Relaxed structures: K2Mg3SiP4

In K2Mg3SiP4, every Si atom was replaced by Ge, Sn or Pb. Each began in the structure of K2Mg3SiP4, and the atoms and the lattice relaxed within its symmetry.

K2Mg3SiP4 (C222), relaxed in PBEsol (VASP):
{"group": "C222", "cell": {"a": 5.881, "b": 13.683, "c": 5.891}, "sites": [["K", "4k", 0.25, 0.25, 0.2638], ["Mg", "2a", 0, 0, 0], ["Mg", "2b", 0, 0.5, 0], ["Mg", "2c", 0, 0.5, 0.5], ["P", "8l", 0.2235, 0.1017, 0.724], ["Si", "2d", 0, 0, 0.5]]}

K2Mg3GeP4 (C222), relaxed in PBEsol (VASP):
{"group": "C222", "cell": {"a": 5.918, "b": 13.724, "c": 5.931}, "sites": [["Ge", "2d", 0, 0, 0.5], ["K", "4k", 0.25, 0.25, 0.2659], ["Mg", "2a", 0, 0, 0], ["Mg", "2b", 0, 0.5, 0], ["Mg", "2c", 0, 0.5, 0.5], ["P", "8l", 0.231, 0.1039, 0.7315]]}

K2Mg3SnP4 (C222), relaxed in PBEsol (VASP):
{"group": "C222", "cell": {"a": 6.036, "b": 13.816, "c": 6.043}, "sites": [["K", "4k", 0.25, 0.25, 0.265], ["Mg", "2a", 0, 0, 0], ["Mg", "2b", 0, 0.5, 0], ["Mg", "2c", 0, 0.5, 0.5], ["P", "8l", 0.2449, 0.106, 0.7453], ["Sn", "2d", 0, 0, 0.5]]}

K2Mg3PbP4 (C222), relaxed in PBEsol (VASP):
{"group": "C222", "cell": {"a": 6.08, "b": 13.864, "c": 6.086}, "sites": [["K", "4k", 0.25, 0.25, 0.2654], ["Mg", "2a", 0, 0, 0], ["Mg", "2b", 0, 0.5, 0], ["Mg", "2c", 0, 0.5, 0.5], ["P", "8l", 0.2482, 0.3918, 0.7523], ["Pb", "2d", 0, 0, 0.5]]}
